Relaxed structures from a DFT study of these cases:
- P in place of one N atom in the top plane of the N-terminated ε-TaN(10-11) surface
- P in place of one N atom 0.8 Å below the N-terminated ε-TaN(10-11) surface
- P in place of one N atom 2.4 Å below the N-terminated ε-TaN(10-11) surface
- P in place of one N atom 4.8 Å below the N-terminated ε-TaN(10-11) surface

They can include metastable forms, forms that only their symmetry keeps from distorting, and reference structures, such as a clean host or a free molecule. Many lattices were held, and may come from another functional. Learned potentials proposed many of the starting structures, and made any amorphous part.

A slab (44 N, 1 P and 45 Ta atoms), relaxed in rev-vdW-DF2 with the first 33 atoms held:
90
Lattice="9.488 0 0 -3.4012 8.8574 0 0 0 25.2" pbc="T T F"
N 0.359 2.33 5.5
N 5.551 5.282 5.5
N 1.255 8.235 5.5
Ta 6.535 0.306 6.053
Ta 2.239 3.258 6.053
Ta -2.057 6.211 6.053
Ta 0.359 0.523 6.462
N 7.238 2.316 6.462
Ta 5.551 3.475 6.462
N 2.942 5.268 6.462
Ta 1.254 6.428 6.462
N -1.355 8.221 6.462
Ta 3.671 0.74 6.87
Ta -0.625 3.692 6.87
Ta 4.566 6.645 6.87
N 3.864 2.828 7.423
N -0.433 5.78 7.423
N 4.759 8.732 7.423
N 5.551 0.68 7.949
N 1.254 3.633 7.949
N 6.446 6.585 7.949
Ta 7.431 1.608 8.502
Ta 3.134 4.561 8.502
Ta -1.162 7.513 8.502
N 2.942 0.666 8.91
Ta 1.254 1.825 8.91
N -1.355 3.619 8.91
Ta 6.446 4.778 8.91
N 3.837 6.571 8.91
Ta 2.15 7.73 8.91
Ta 4.566 2.043 9.318
Ta 0.27 4.995 9.318
Ta 5.462 7.948 9.318
N -0.428 1.179 9.878
N 4.762 4.131 9.877
N 0.467 7.084 9.878
N 6.446 1.98 10.404
N 2.148 4.933 10.405
N -2.145 7.884 10.407
Ta 8.329 2.917 10.95
Ta 4.03 5.867 10.951
Ta -0.265 8.819 10.953
Ta 6.45 0.176 11.36
N 3.837 1.971 11.368
Ta 2.153 3.128 11.359
N -0.459 4.926 11.367
Ta -2.144 6.082 11.365
N 4.733 7.876 11.366
Ta 0.276 0.396 11.774
Ta 5.463 3.349 11.775
Ta 1.165 6.303 11.777
N 0.469 2.488 12.322
N 5.656 5.442 12.323
N 1.364 8.393 12.321
N 7.347 3.291 12.846
N 2.157 0.329 12.859
N 3.049 6.242 12.851
Ta 4.035 1.266 13.421
Ta -0.264 4.22 13.415
Ta 4.929 7.17 13.42
N 9.036 0.316 13.8
Ta 7.359 1.477 13.802
N 4.739 3.266 13.812
Ta 3.058 4.429 13.81
N 0.436 6.226 13.816
Ta -1.251 7.387 13.843
Ta 1.16 1.691 14.23
Ta 6.352 4.651 14.221
Ta 2.059 7.605 14.227
N 5.668 0.839 14.758
N 1.363 3.791 14.755
N 6.532 6.742 14.779
N 3.045 1.603 15.3
N -1.256 4.56 15.285
N 3.929 7.505 15.3
Ta 4.951 2.635 15.892
Ta 0.66 5.586 15.889
Ta 5.795 8.553 15.892
Ta 8.188 2.723 16.227
Ta 3.886 5.655 16.222
Ta -0.331 8.635 16.25
N 0.43 1.677 16.272
N 5.625 4.611 16.295
N 1.355 7.572 16.285
Ta 6.375 0.151 16.564
Ta 2.069 3.082 16.56
Ta -2.249 6.001 16.56
N 6.538 2.046 17.12
N 2.235 4.984 17.116
P -2.113 8.03 17.863

A slab (44 N, 1 P and 45 Ta atoms), relaxed in rev-vdW-DF2 with the first 33 atoms held:
90
Lattice="9.488 0 0 -3.4012 8.8574 0 0 0 25.2" pbc="T T F"
N 0.359 2.33 5.5
N 5.551 5.282 5.5
N 1.255 8.235 5.5
Ta 6.535 0.306 6.053
Ta 2.239 3.258 6.053
Ta -2.057 6.211 6.053
Ta 0.359 0.523 6.462
N 7.238 2.316 6.462
Ta 5.551 3.475 6.462
N 2.942 5.268 6.462
Ta 1.254 6.428 6.462
N -1.355 8.221 6.462
Ta 3.671 0.74 6.87
Ta -0.625 3.692 6.87
Ta 4.566 6.645 6.87
N 3.864 2.828 7.423
N -0.433 5.78 7.423
N 4.759 8.732 7.423
N 5.551 0.68 7.949
N 1.254 3.633 7.949
N 6.446 6.585 7.949
Ta 7.431 1.608 8.502
Ta 3.134 4.561 8.502
Ta -1.162 7.513 8.502
N 2.942 0.666 8.91
Ta 1.254 1.825 8.91
N -1.355 3.619 8.91
Ta 6.446 4.778 8.91
N 3.837 6.571 8.91
Ta 2.15 7.73 8.91
Ta 4.566 2.043 9.318
Ta 0.27 4.995 9.318
Ta 5.462 7.948 9.318
N -0.432 1.18 9.875
N 4.766 4.13 9.882
N 0.467 7.083 9.875
N 6.443 1.983 10.407
N 2.153 4.931 10.404
N -2.149 7.883 10.404
Ta -0.267 8.82 10.945
Ta 8.32 2.918 10.952
Ta 4.038 5.863 10.956
Ta 6.451 0.176 11.356
N 3.838 1.973 11.364
Ta 2.155 3.129 11.361
N -0.463 4.927 11.361
Ta -2.148 6.079 11.369
N 4.735 7.873 11.37
Ta 0.268 0.398 11.769
Ta 5.464 3.352 11.794
Ta 1.173 6.298 11.768
N 0.461 2.494 12.312
N 1.361 8.391 12.308
N 5.664 5.433 12.351
N 2.148 0.341 12.838
N 3.062 6.229 12.848
N 7.337 3.299 12.867
Ta 4.021 1.263 13.405
Ta -0.269 4.223 13.409
Ta 4.947 7.167 13.424
N 9.025 0.328 13.809
Ta 7.338 1.484 13.808
N 4.742 3.248 13.848
Ta 3.075 4.427 13.842
N 0.442 6.218 13.789
Ta -1.234 7.387 13.796
Ta 1.143 1.707 14.208
Ta 2.069 7.595 14.198
Ta 6.344 4.652 14.307
N 5.65 0.806 14.74
N 1.353 3.786 14.746
N 6.571 6.76 14.781
N 2.997 1.596 15.262
N -1.242 4.578 15.282
N 3.944 7.535 15.259
Ta 4.874 2.506 15.922
Ta 0.626 5.594 15.873
Ta 5.867 8.582 15.888
Ta -0.332 8.641 16.211
N 0.379 1.722 16.262
Ta 8.099 2.731 16.257
Ta 3.683 5.766 16.288
N 1.386 7.537 16.272
Ta 6.389 0.084 16.553
Ta 2.025 3.067 16.557
Ta -2.041 6.176 16.575
P 5.685 4.573 16.951
N -2.009 8.077 17.126
N 6.511 1.932 17.161
N 2.108 4.961 17.163

A slab (44 N, 1 P and 45 Ta atoms), relaxed in rev-vdW-DF2 with the first 33 atoms held:
90
Lattice="9.488 0 0 -3.4012 8.8574 0 0 0 25.2" pbc="T T F"
N 0.359 2.33 5.5
N 5.551 5.282 5.5
N 1.255 8.235 5.5
Ta 6.535 0.306 6.053
Ta 2.239 3.258 6.053
Ta -2.057 6.211 6.053
Ta 0.359 0.523 6.462
N 7.238 2.316 6.462
Ta 5.551 3.475 6.462
N 2.942 5.268 6.462
Ta 1.254 6.428 6.462
N -1.355 8.221 6.462
Ta 3.671 0.74 6.87
Ta -0.625 3.692 6.87
Ta 4.566 6.645 6.87
N 3.864 2.828 7.423
N -0.433 5.78 7.423
N 4.759 8.732 7.423
N 5.551 0.68 7.949
N 1.254 3.633 7.949
N 6.446 6.585 7.949
Ta 7.431 1.608 8.502
Ta 3.134 4.561 8.502
Ta -1.162 7.513 8.502
N 2.942 0.666 8.91
Ta 1.254 1.825 8.91
N -1.355 3.619 8.91
Ta 6.446 4.778 8.91
N 3.837 6.571 8.91
Ta 2.15 7.73 8.91
Ta 4.566 2.043 9.318
Ta 0.27 4.995 9.318
Ta 5.462 7.948 9.318
N -0.427 1.18 9.883
N 4.766 4.131 9.876
N 0.467 7.081 9.875
N 6.445 1.983 10.405
N 2.15 4.921 10.402
N -2.152 7.883 10.412
Ta 4.035 5.858 10.949
Ta -0.26 8.83 10.939
Ta 8.328 2.913 10.957
N 4.723 7.883 11.349
Ta 6.44 0.18 11.358
N 3.843 1.979 11.364
Ta 2.151 3.122 11.367
N -0.461 4.916 11.379
Ta -2.143 6.08 11.379
Ta 0.261 0.404 11.789
Ta 5.465 3.35 11.779
Ta 1.18 6.288 11.768
N 0.465 2.487 12.339
N 5.652 5.434 12.346
N 1.358 8.389 12.323
N 2.161 0.402 12.815
N 3.031 6.22 12.84
N 7.354 3.268 12.85
Ta 4.031 1.269 13.422
Ta 4.821 7.216 13.389
Ta -0.261 4.199 13.452
Ta -1.013 7.454 13.682
Ta 7.333 1.475 13.835
N 4.72 3.242 13.825
Ta 3.056 4.418 13.818
N 0.517 6.157 13.821
N 8.995 0.338 13.854
Ta 2.049 7.596 14.244
Ta 1.143 1.681 14.259
Ta 6.36 4.529 14.273
N 5.634 0.826 14.784
N 1.374 3.769 14.78
P 6.633 6.809 14.815
N 3.011 1.567 15.318
N 3.892 7.518 15.335
N -1.235 4.499 15.377
Ta 4.908 2.604 15.933
Ta 0.669 5.568 15.923
Ta 5.744 8.613 16.062
Ta 3.92 5.648 16.236
Ta -0.46 8.561 16.244
Ta 8.137 2.68 16.302
N 5.622 4.557 16.346
N 1.299 7.565 16.31
N 0.43 1.697 16.351
Ta 6.315 0.12 16.604
Ta 2.092 3.08 16.585
Ta -2.163 5.902 16.804
N 2.262 4.984 17.128
N 6.462 2.011 17.177
N -2.073 7.878 17.221

A slab (44 N, 1 P and 45 Ta atoms), relaxed in rev-vdW-DF2 with the first 33 atoms held:
90
Lattice="9.488 0 0 -3.4012 8.8574 0 0 0 25.2" pbc="T T F"
N 0.359 2.33 5.5
N 5.551 5.282 5.5
N 1.255 8.235 5.5
Ta 6.535 0.306 6.053
Ta 2.239 3.258 6.053
Ta -2.057 6.211 6.053
Ta 0.359 0.523 6.462
N 7.238 2.316 6.462
Ta 5.551 3.475 6.462
N 2.942 5.268 6.462
Ta 1.254 6.428 6.462
N -1.355 8.221 6.462
Ta 3.671 0.74 6.87
Ta -0.625 3.692 6.87
Ta 4.566 6.645 6.87
N 3.864 2.828 7.423
N -0.433 5.78 7.423
N 4.759 8.732 7.423
N 5.551 0.68 7.949
N 1.254 3.633 7.949
N 6.446 6.585 7.949
Ta 7.431 1.608 8.502
Ta 3.134 4.561 8.502
Ta -1.162 7.513 8.502
N 2.942 0.666 8.91
Ta 1.254 1.825 8.91
N -1.355 3.619 8.91
Ta 6.446 4.778 8.91
N 3.837 6.571 8.91
Ta 2.15 7.73 8.91
Ta 4.566 2.043 9.318
Ta 0.27 4.995 9.318
Ta 5.462 7.948 9.318
N -0.433 1.169 9.891
N 4.762 4.129 9.89
N 0.468 7.088 9.883
N 6.426 1.962 10.404
N 2.159 5.01 10.372
N -2.14 7.86 10.4
Ta 8.233 2.953 10.927
Ta 4.035 5.873 10.961
Ta -0.261 8.801 10.975
Ta 2.395 3.214 11.232
Ta 6.446 0.168 11.379
N 3.915 1.914 11.387
N -0.489 4.952 11.382
Ta -2.165 6.074 11.382
N 4.709 7.846 11.387
Ta 0.267 0.256 11.816
Ta 5.462 3.339 11.808
Ta 1.153 6.301 11.799
P 0.569 2.518 12.343
N 5.639 5.425 12.358
N 1.37 8.376 12.35
N 2.172 0.272 12.908
N 7.31 3.299 12.897
N 3.029 6.216 12.884
Ta 4.035 1.235 13.466
Ta -0.355 4.313 13.528
Ta 4.902 7.134 13.471
Ta 7.374 1.467 13.841
N 9.028 0.249 13.886
N 4.708 3.245 13.86
Ta 3.026 4.403 13.852
N 0.446 6.232 13.873
Ta -1.254 7.355 13.876
Ta 6.311 4.634 14.285
Ta 2.052 7.59 14.268
Ta 1.184 1.58 14.408
N 5.672 0.829 14.794
N 1.339 3.765 14.842
N 6.527 6.714 14.827
N 3.911 7.477 15.344
N 3.065 1.567 15.395
N -1.296 4.542 15.404
Ta 4.938 2.621 15.948
Ta 0.649 5.583 15.97
Ta 5.805 8.498 15.98
Ta 8.17 2.675 16.296
N 5.592 4.606 16.344
Ta 3.862 5.642 16.286
N 1.326 7.568 16.339
Ta -0.434 8.566 16.312
N 0.419 1.647 16.417
Ta 6.362 0.115 16.604
Ta 2.071 3.083 16.643
Ta -2.258 6.013 16.636
N 6.511 2.015 17.172
N 2.213 4.981 17.198
N -2.095 7.906 17.203
